Computed properties of V2NiAl2B2 (Cmmm)

This crystal was derived from Mn2CoAl2B2 (Cmmm; itself a constructed crystal) by replacing Co by Ni, then replacing Mn by V.

Structure relaxed by PBEsol in the program VASP. Relaxed separately: the machine-learned potential SevenNet-l3i5.

Computing times, on virtual CPUs of a shared AMD EPYC server
Method | k-points | One run
PBEsol (VASP) | 13×13×13 | 2.1 min on 6 CPUs
r2SCAN (VASP) | 13×13×13 | 5.9 min on 8 CPUs
OFR2 (VASP) | 13×13×13 | 2.8 min on 8 CPUs
RPA@r2SCAN (VASP) | n/a | 2.3 h on 16 CPUs
SevenNet-l3i5 | n/a | under 1 s on 1 CPU
One run is the wall time to compute the 7-atom cell from scratch, at fixed geometry with those k-points, plus any analysis of its bands, orbitals and charges, which differs between methods. The RPA's time for a cell covers about twenty starts of its program, on the primitive cell and several k-meshes, which count as one run.

The properties listed below are for a state with no moment on Ni. The density of states is a broadened average over interpolated bands, and can be 20% or more from the value at the Fermi level itself.

Formation energy (eV/atom): PBEsol gives −0.656, SevenNet-l3i5 gives −0.671
Volume per atom (Å³): PBEsol gives 10.54, SevenNet-l3i5 gives 10.79
Bulk modulus (GPa): SevenNet-l3i5 gives 172
Density of states at E_F (states/eV per atom): PBEsol gives 0.62

It has no band gap in PBEsol, and the states at the Fermi level are mainly V d.

At 0 K, SevenNet-l3i5 finds no imaginary vibration in a supercell of 28 atoms. The RPA's numerical error is about 5 meV per atom in a crystal with a clear gap and 15 in one without, or at times three times that, so it doesn't resolve smaller differences. Its formation energies count from magnetic elements whose own energies can be 0.1 to 0.2 eV per atom off. In RPA@r2SCAN (VASP), at the PBEsol geometry and so with some strain energy, this crystal's formation energy from the elements is −0.591 eV/atom.

The crystal is orthorhombic (Cmmm). Its primitive cell in POSCAR format:
V2NiAl2B2
1.0
0 0 -3.0038
-2.9577 0 0
-1.4788 8.3076 0
B Al V Ni
2 2 2 1
Direct
0.5 0.7214 0.5571
0.5 0.2786 0.4429
0.5 0.5826 0.8348
0.5 0.4174 0.1652
0 0.8196 0.3609
0 0.1804 0.6391
0 0 0